Relaxed structures: WRu2Ir

In WRu2Ir, every Ir atom was replaced by Cu or Ag. Each began in the structure of WRu2Ir, and the atoms and the lattice relaxed within its symmetry.

WRu2Ir (Cmcm), relaxed in HSEsol:
{"group": "Cmcm", "cell": {"a": 5.439, "b": 9.357, "c": 4.307}, "sites": [["Ir", "4c", 0, 0.3341, 0.25], ["Ru", "8g", 0.2477, 0.0823, 0.25], ["W", "4c", 0, 0.1646, 0.75]]}

WRu2Cu (Cmcm), relaxed in PBEsol:
{"group": "Cmcm", "cell": {"a": 5.512, "b": 9.011, "c": 4.314}, "sites": [["Cu", "4c", 0, 0.3376, 0.25], ["Ru", "8g", 0.2424, 0.4087, 0.75], ["W", "4c", 0, 0.1585, 0.75]]}

WRu2Cu (Cmcm), relaxed in r2SCAN+SOC:
{"group": "Cmcm", "cell": {"a": 5.793, "b": 8.766, "c": 4.297}, "sites": [["Cu", "4c", 0, 0.351, 0.25], ["Ru", "8g", 0.2448, 0.3935, 0.75], ["W", "4c", 0, 0.1465, 0.75]]}

WRu2Cu (Cmcm), relaxed in HSE06:
{"group": "Cmcm", "cell": {"a": 6.056, "b": 8.523, "c": 4.239}, "sites": [["Cu", "4c", 0, 0.3748, 0.25], ["Ru", "8g", 0.2415, 0.1205, 0.25], ["W", "4c", 0, 0.1437, 0.75]]}

WRu2Ag (Cmcm), relaxed in PBEsol:
{"group": "Cmcm", "cell": {"a": 5.627, "b": 9.371, "c": 4.406}, "sites": [["Ag", "4c", 0, 0.3353, 0.25], ["Ru", "8g", 0.2491, 0.4136, 0.75], ["W", "4c", 0, 0.1493, 0.75]]}

WRu2Ag (Cmcm), relaxed in r2SCAN+SOC:
{"group": "Cmcm", "cell": {"a": 5.742, "b": 9.308, "c": 4.418}, "sites": [["Ag", "4c", 0, 0.3412, 0.25], ["Ru", "8g", 0.2467, 0.0911, 0.25], ["W", "4c", 0, 0.1491, 0.75]]}

WRu2Ag (Cmcm), relaxed in HSEsol:
{"group": "Cmcm", "cell": {"a": 5.544, "b": 9.486, "c": 4.369}, "sites": [["Ag", "4c", 0, 0.3277, 0.25], ["Ru", "8g", 0.2433, 0.4188, 0.75], ["W", "4c", 0, 0.141, 0.75]]}

WRu2Ag (Cmcm), held on the lattice of WRu2Ir, relaxed in r2SCAN:
{"group": "Cmcm", "cell": {"a": 5.489, "b": 9.466, "c": 4.357}, "sites": [["Ag", "4c", 0, 0.3303, 0.25], ["Ru", "8g", 0.2453, 0.4163, 0.75], ["W", "4c", 0, 0.147, 0.75]]}

WRu2Ag (Cmcm), held on the lattice of WRu2Ir, relaxed in PBEsol:
{"group": "Cmcm", "cell": {"a": 5.463, "b": 9.429, "c": 4.343}, "sites": [["Ag", "4c", 0, 0.3307, 0.25], ["Ru", "8g", 0.2459, 0.4166, 0.75], ["W", "4c", 0, 0.1496, 0.75]]}

WRu2Ag (Cmcm), held on the lattice of WRu2Ir, relaxed in r2SCAN+SOC:
{"group": "Cmcm", "cell": {"a": 5.493, "b": 9.464, "c": 4.355}, "sites": [["Ag", "4c", 0, 0.3306, 0.25], ["Ru", "8g", 0.2456, 0.4161, 0.75], ["W", "4c", 0, 0.1475, 0.75]]}

WRu2Ag (Cmcm), held on the lattice of WRu2Ir, relaxed in HSE06:
{"group": "Cmcm", "cell": {"a": 5.468, "b": 9.415, "c": 4.331}, "sites": [["Ag", "4c", 0, 0.3282, 0.25], ["Ru", "8g", 0.2432, 0.4178, 0.75], ["W", "4c", 0, 0.1441, 0.75]]}
